Relaxed surfaces of Cs4AuI3 (Im-3m)

Miller indices refer to the conventional cell with roughly a = 8.9 Å. A slab's termination, or an adsorbate's site, needn't be the most stable one. Unless it was free, the lattice is the bulk crystal's, which may come from another functional.

A (321) slab (5 Au, 20 Cs and 15 I atoms), relaxed in r2SCAN+rVV10 with the first 16 atoms held:
40
Lattice="7.7548 0 0 -2.5849 19.3439 0 0 0 27.1493" pbc="T T F"
Cs 1.292 0.691 11.78
I 5.17 0.691 11.78
I 0 10.363 11.78
Cs 3.877 10.363 11.78
Cs 1.292 6.909 12.976
I 5.17 6.909 12.976
Au 0 16.58 12.976
Cs 3.877 16.58 12.976
I 2.585 3.454 14.173
Cs 6.462 3.454 14.173
Cs 1.292 13.126 14.173
I 5.17 13.126 14.173
I 0 0 15.37
Cs 3.877 0 15.37
Cs -1.292 9.672 15.37
Au 2.585 9.672 15.37
I 2.924 1.448 8.073
Cs 1.628 10.997 8.231
Cs 6.842 1.551 8.315
Au 5.48 10.927 8.536
I 2.576 7.536 9.284
I 5.167 17.313 9.338
Cs 6.462 7.57 9.423
Cs 1.25 17.344 9.478
Cs -1.487 13.811 10.541
I 2.402 13.857 10.517
Cs 3.669 4.135 10.586
Au -0.191 4.146 10.74
Cs -1.083 15.947 16.515
I 0.164 6.216 16.639
Cs 4.064 6.177 16.592
I 2.753 15.909 16.646
Au 5.141 2.691 17.466
Cs 1.304 2.731 17.72
Cs 3.819 12.331 17.66
I -0.04 12.459 17.786
Cs 0.983 9.054 18.919
Cs 3.488 18.865 18.925
I 4.838 8.951 19.015
I -0.343 18.704 19.092

A (211) slab (3 Au, 12 Cs and 9 I atoms), relaxed in r2SCAN+rVV10 with the first 12 atoms held:
24
Lattice="7.7548 0 0 0 12.6635 0 0 0 27.3469" pbc="T T F"
Cs 1.292 3.166 11.846
I 5.17 3.166 11.846
Cs 1.292 9.498 11.846
I 5.17 9.498 11.846
Au 2.585 0 13.673
Cs 6.462 0 13.673
I 2.585 6.332 13.673
Cs 6.462 6.332 13.673
I 0 3.166 15.501
Cs 3.877 3.166 15.501
I 0 9.498 15.501
Cs 3.877 9.498 15.501
I 3.068 3.227 8.049
Cs 6.988 3.344 8.264
I 0.071 0.01 9.965
Cs 3.911 0.072 10.094
Cs 3.933 6.302 10.055
Au 0.088 6.216 10.292
Au 5.082 6.216 17.055
Cs 1.259 0.072 17.253
Cs 1.237 6.302 17.292
I 5.099 0.01 17.382
Cs 5.936 3.344 19.083
I 2.101 3.227 19.298

A (321) slab (5 Au, 20 Cs and 15 I atoms), relaxed in r2SCAN+rVV10 with the first 12 atoms held:
40
Lattice="7.7548 0 0 -2.5849 19.3439 0 0 0 28.3459" pbc="T T F"
Cs 1.292 4.836 12.976
I 5.17 4.836 12.976
I 0 14.508 12.976
Cs 3.877 14.508 12.976
I 2.585 1.382 14.173
Cs 6.462 1.382 14.173
Cs 1.292 11.054 14.173
Au 5.17 11.054 14.173
I 2.585 7.599 15.37
Cs 6.462 7.599 15.37
Cs 1.292 17.271 15.37
I 5.17 17.271 15.37
I 0.404 18.657 8.118
Cs 4.254 18.572 8.214
I 5.284 15.169 9.334
Cs 6.727 5.511 9.431
Cs 1.433 15.282 9.494
Au 2.827 5.451 9.716
I -0.105 2.046 10.517
Cs 3.761 2.08 10.573
I 2.534 11.733 10.551
Cs -1.385 11.771 10.721
I -0.214 8.321 11.738
Cs 3.649 8.271 11.752
Au 2.684 17.939 11.796
Cs -1.207 17.954 11.751
Au 0.239 4.107 16.42
Cs -1.395 13.758 16.54
Cs 4.125 4.132 16.564
I 2.503 13.812 16.555
Cs 1.336 0.679 17.735
Cs 4.018 10.367 17.754
I 5.211 0.718 17.876
I 0.105 10.329 17.86
Au -0.124 16.519 18.626
Cs 0.982 6.712 18.828
Cs 3.803 16.568 18.902
I 4.901 6.844 19.035
Cs 0.826 13.349 20.092
I 4.753 13.188 20.268

A (110) slab (2 Au, 8 Cs and 6 I atoms), relaxed in r2SCAN+rVV10 with the first 8 atoms held:
16
Lattice="7.7548 0 0 -2.5849 7.3113 0 0 0 25.8777" pbc="T T F"
Cs 1.292 1.828 11.356
I 5.17 1.828 11.356
I 0 5.483 11.356
Cs 3.877 5.483 11.356
Au 0 0 14.522
Cs 3.877 0 14.522
Cs -1.292 3.656 14.522
I 2.585 3.656 14.522
I 0 0 8.044
Cs 3.877 0 8.235
Cs -1.292 3.656 8.235
Au 2.585 3.656 8.501
Cs 1.261 1.783 17.582
Cs 3.909 5.528 17.582
I 5.165 1.831 17.697
I 0.004 5.48 17.697

A (111) slab (4 Au, 16 Cs and 12 I atoms), relaxed in r2SCAN+rVV10 with the first 12 atoms held:
32
Lattice="12.6635 0 0 6.3318 10.9669 0 0 0 26.7197" pbc="T T F"
Au 6.332 3.656 12.067
I 12.664 3.656 12.067
I 9.498 9.139 12.067
I 15.829 9.139 12.067
Cs 0 0 13.36
Cs 6.332 0 13.36
Cs 3.166 5.483 13.36
Cs 9.498 5.483 13.36
I 3.166 1.828 14.652
I 9.498 1.828 14.652
I 6.332 7.311 14.652
Au 12.664 7.311 14.652
Cs 9.343 9.202 8.342
Cs 15.984 9.202 8.342
I 12.664 10.823 9.245
I 9.497 5.625 9.312
I 15.83 5.625 9.312
Au 6.332 10.54 9.597
Cs 3.28 2.057 10.711
Cs 9.383 2.057 10.711
Cs 6.332 7.034 10.848
Cs 12.664 7.188 10.875
Cs 9.508 9.266 15.876
Cs 15.819 9.266 15.876
Cs 6.332 3.504 15.983
Cs 12.664 3.387 16.085
Au 6.332 10.694 16.972
I 12.664 10.837 17.346
I 9.458 5.628 17.433
I 15.869 5.628 17.433
Cs 12.664 7.295 18.216
Cs 6.332 7.52 18.377

A (111) slab (4 Au, 16 Cs and 12 I atoms), relaxed in r2SCAN+rVV10 with the first 16 atoms held:
32
Lattice="12.6635 0 0 6.3318 10.9669 0 0 0 28.0122" pbc="T T F"
Au 6.332 3.656 12.067
I 12.664 3.656 12.067
I 9.498 9.139 12.067
I 15.829 9.139 12.067
Cs 0 0 13.36
Cs 6.332 0 13.36
Cs 3.166 5.483 13.36
Cs 9.498 5.483 13.36
I 3.166 1.828 14.652
I 9.498 1.828 14.652
I 6.332 7.311 14.652
Au 12.664 7.311 14.652
Cs 6.332 3.656 15.945
Cs 12.664 3.656 15.945
Cs 9.498 9.139 15.945
Cs 15.829 9.139 15.945
Cs 9.359 9.219 8.246
I 9.478 5.644 9.354
I 12.515 10.904 9.354
Au 6.647 10.785 9.751
Cs 9.466 1.846 10.515
Cs 3.21 1.818 10.821
Cs 6.362 7.278 10.821
Cs 12.599 7.348 10.904
Au 6.476 10.884 16.971
I 6.329 0.008 17.258
I 9.489 5.481 17.258
I 15.801 5.5 17.584
Cs 3.021 1.522 18.522
Cs 12.423 7.45 18.505
Cs 6.524 7.59 18.522
I 9.477 9.151 19.999

A (110) slab (3 Au, 12 Cs and 9 I atoms), relaxed in r2SCAN+rVV10 with the first 8 atoms held:
24
Lattice="7.7548 0 0 -2.5849 7.3113 0 0 0 32.2094" pbc="T T F"
Au 0 0 14.522
Cs 3.877 0 14.522
Cs -1.292 3.656 14.522
I 2.585 3.656 14.522
Cs 1.292 1.828 17.688
I 5.17 1.828 17.688
I 0 5.483 17.688
Cs 3.877 5.483 17.688
I 0 0 8.053
Cs 3.877 0 8.234
Cs -1.292 3.656 8.234
Au 2.585 3.656 8.518
I 5.178 1.822 11.349
I -0.008 5.489 11.349
Cs 1.28 1.81 11.369
Cs 3.89 5.502 11.369
I 0 0 20.831
Au 2.585 3.656 20.832
Cs 3.877 0 20.875
Cs -1.292 3.656 20.875
Cs 1.323 1.872 23.907
Cs 3.846 5.44 23.907
I 5.174 1.825 24.043
I -0.004 5.487 24.043
